Relaxed surfaces of ZrHfB4 (P6/mmm)

Miller indices refer to the conventional cell with roughly a = 3.2 Å, c = 7.0 Å. A slab's termination, or an adsorbate's site, needn't be the most stable one. Unless it was free, the lattice is the bulk crystal's, which may come from another functional.

A (10-12) slab (20 B, 5 Hf and 5 Zr atoms), relaxed in r2SCAN:
30
Lattice="3.1521 0 0 0 8.9008 0 0 0 24.377" pbc="T T F"
B 1.576 3.71 7.629
B 0 8.212 7.662
Hf 1.576 1.125 7.884
Zr 0 5.582 7.857
B 0 3.09 8.134
B 1.576 7.589 8.187
B 0 1.927 9.64
B 1.576 6.419 9.659
Zr 1.576 3.885 10.063
Hf 0 8.332 10.067
B 1.576 1.357 10.348
B 0 5.849 10.369
B 1.576 0.239 11.821
B 0 4.734 11.847
Zr 0 2.203 12.189
Hf 1.576 6.654 12.189
B 0 8.573 12.53
B 1.576 4.168 12.556
B 1.576 3.049 14.029
B 0 7.459 14.008
Zr 1.576 0.522 14.314
Hf 0 4.975 14.31
B 0 2.48 14.737
B 1.576 6.889 14.718
B 0 1.317 16.243
B 1.576 5.718 16.19
Hf 1.576 3.282 16.493
Zr 0 7.725 16.52
B 1.576 0.697 16.748
B 0 5.095 16.715

A (11-24) slab (36 B, 9 Hf and 9 Zr atoms), relaxed in r2SCAN:
54
Lattice="5.4595 0 0 0 9.4425 0 0 0 24.4243" pbc="T T F"
Hf 0 0.562 7.587
Zr 0 5.308 7.557
B 0.834 2.933 7.657
B 4.626 2.933 7.657
B 0.84 7.713 7.685
B 4.619 7.713 7.685
B 1.817 1.809 8.594
B 3.643 1.809 8.594
Zr 2.73 4.19 8.64
B 1.81 6.574 8.634
B 3.65 6.574 8.634
Hf 2.73 8.905 8.648
B 0.905 0.767 9.848
B 4.554 0.767 9.848
Zr 0 3.146 9.931
B 0.905 5.527 9.869
B 4.554 5.527 9.869
Hf 0 7.859 9.936
Zr 2.73 2.072 11.03
B 1.824 4.46 11.031
B 3.635 4.46 11.031
Hf 2.73 6.793 11.029
B 1.824 9.139 10.999
B 3.636 9.139 10.999
Zr 0 1.025 12.212
B 0.915 3.406 12.228
B 4.544 3.406 12.228
Hf 0 5.746 12.212
B 0.915 8.086 12.196
B 4.544 8.086 12.196
B 1.824 2.353 13.426
B 3.636 2.353 13.426
Hf 2.73 4.699 13.395
B 1.824 7.032 13.393
B 3.635 7.032 13.393
Zr 2.73 9.42 13.395
Hf 0 3.633 14.489
Zr 0 8.346 14.493
B 0.905 1.283 14.577
B 4.554 1.283 14.577
B 0.905 5.965 14.555
B 4.554 5.965 14.555
B 1.817 0.241 15.83
B 3.643 0.241 15.83
Hf 2.73 2.587 15.777
B 1.81 4.918 15.79
B 3.65 4.918 15.79
Zr 2.73 7.302 15.784
B 0.84 3.779 16.739
B 4.619 3.779 16.739
Hf 0 1.488 16.838
B 0.834 8.559 16.767
B 4.626 8.559 16.767
Zr 0 6.184 16.867

A (10-13) slab (48 B, 12 Hf and 12 Zr atoms), relaxed in r2SCAN:
72
Lattice="3.1521 0 0 0 21.5854 0 0 0 25.6681" pbc="T T F"
Zr 0 0.212 7.585
B 0 2.643 7.837
B 1.576 13.431 7.914
B 1.576 1.962 8.254
Hf 1.576 4.395 8.434
B 0 12.734 8.355
Hf 0 15.125 8.372
B 0 17.668 8.645
B 1.576 6.943 8.675
B 0 6.248 9.048
B 1.576 17.002 9.016
Zr 0 8.746 9.248
Zr 1.576 19.528 9.236
B 1.576 0.507 9.449
B 0 11.292 9.435
B 1.576 10.588 9.972
B 0 21.376 9.999
Hf 0 2.305 10.228
Hf 1.576 13.057 10.223
B 0 4.815 10.298
B 1.576 15.59 10.273
B 1.576 4.119 10.886
B 0 14.901 10.861
Zr 1.576 6.653 11.09
Zr 0 17.445 11.069
B 1.576 9.206 11.18
B 0 19.984 11.199
B 0 8.506 11.772
B 1.576 19.294 11.78
Hf 1.576 0.211 11.949
Hf 0 11.001 11.95
B 1.576 2.731 12.107
B 0 13.512 12.083
B 0 2.028 12.682
B 1.576 12.814 12.668
Zr 0 4.583 12.848
Zr 1.576 15.367 12.82
B 0 7.136 13
B 1.576 17.922 12.986
B 1.576 6.438 13.586
B 0 17.219 13.561
Hf 1.576 8.949 13.718
Hf 0 19.739 13.72
B 0 0.656 13.889
B 1.576 11.444 13.896
B 0 10.744 14.489
B 1.576 21.552 14.469
Zr 1.576 2.506 14.599
Zr 0 13.297 14.578
B 1.576 5.049 14.808
B 0 15.831 14.782
B 0 4.36 15.395
Hf 0 6.894 15.445
B 1.576 15.135 15.37
Hf 1.576 17.646 15.44
B 0 9.362 15.696
B 1.576 20.16 15.669
B 1.576 8.658 16.233
B 0 19.443 16.219
Zr 0 0.422 16.433
Zr 1.576 11.204 16.42
B 1.576 13.703 16.62
B 0 2.949 16.652
B 1.576 2.283 17.024
B 0 13.007 16.993
Hf 0 15.555 17.234
Hf 1.576 4.825 17.296
B 1.576 7.216 17.313
B 0 17.989 17.414
B 0 6.519 17.755
B 1.576 17.307 17.831
Zr 1.576 19.739 18.083

A (20-23) slab (36 B, 9 Hf and 9 Zr atoms), relaxed in r2SCAN with the first 21 atoms held:
54
Lattice="3.1521 0 0 1.576 16.2707 0 0 0 25.8395" pbc="T T F"
B 1.576 10.148 11.038
Zr 3.152 12.149 11.151
B 1.576 14.15 11.263
B 3.152 5.786 11.656
Hf 1.576 7.738 11.74
B 3.152 9.69 11.824
B 1.576 1.326 12.218
Zr 3.152 3.327 12.33
B 1.576 5.328 12.443
B 1.576 13.234 12.836
Hf 3.152 15.186 12.92
B 3.152 0.868 13.004
B 3.152 8.774 13.397
Zr 1.576 10.775 13.509
B 3.152 12.776 13.622
B 1.576 4.412 14.015
Hf 3.152 6.364 14.099
B 1.576 8.316 14.183
B 1.576 16.222 14.576
Zr 1.576 1.953 14.689
B 3.152 3.954 14.801
B 1.576 4.187 7.617
Zr 3.152 6.012 7.653
Hf 1.576 1.682 8.218
B 3.152 3.65 8.203
B 1.576 16.121 8.229
B 3.152 11.633 8.771
Zr 1.576 13.544 8.778
B 3.152 15.565 8.83
B 1.576 7.177 9.294
Hf 3.152 9.149 9.418
B 1.576 11.093 9.363
B 3.152 2.708 9.85
Zr 1.576 4.723 10.007
B 3.152 6.712 10.052
B 3.152 14.609 10.456
Hf 3.152 0.293 10.595
B 1.576 2.238 10.622
B 3.152 11.86 15.228
Hf 1.576 13.817 15.238
B 3.152 15.779 15.374
B 1.576 7.327 15.8
Zr 3.152 9.328 15.912
B 1.576 11.407 16.009
B 3.152 6.807 16.44
B 3.152 3.014 16.467
Hf 1.576 4.975 16.455
B 3.152 14.87 16.977
Zr 3.152 0.587 17.068
B 1.576 2.461 17.055
Hf 3.152 12.571 17.636
B 1.576 14.356 17.597
B 1.576 10.51 17.682
B 3.152 10.256 18.103
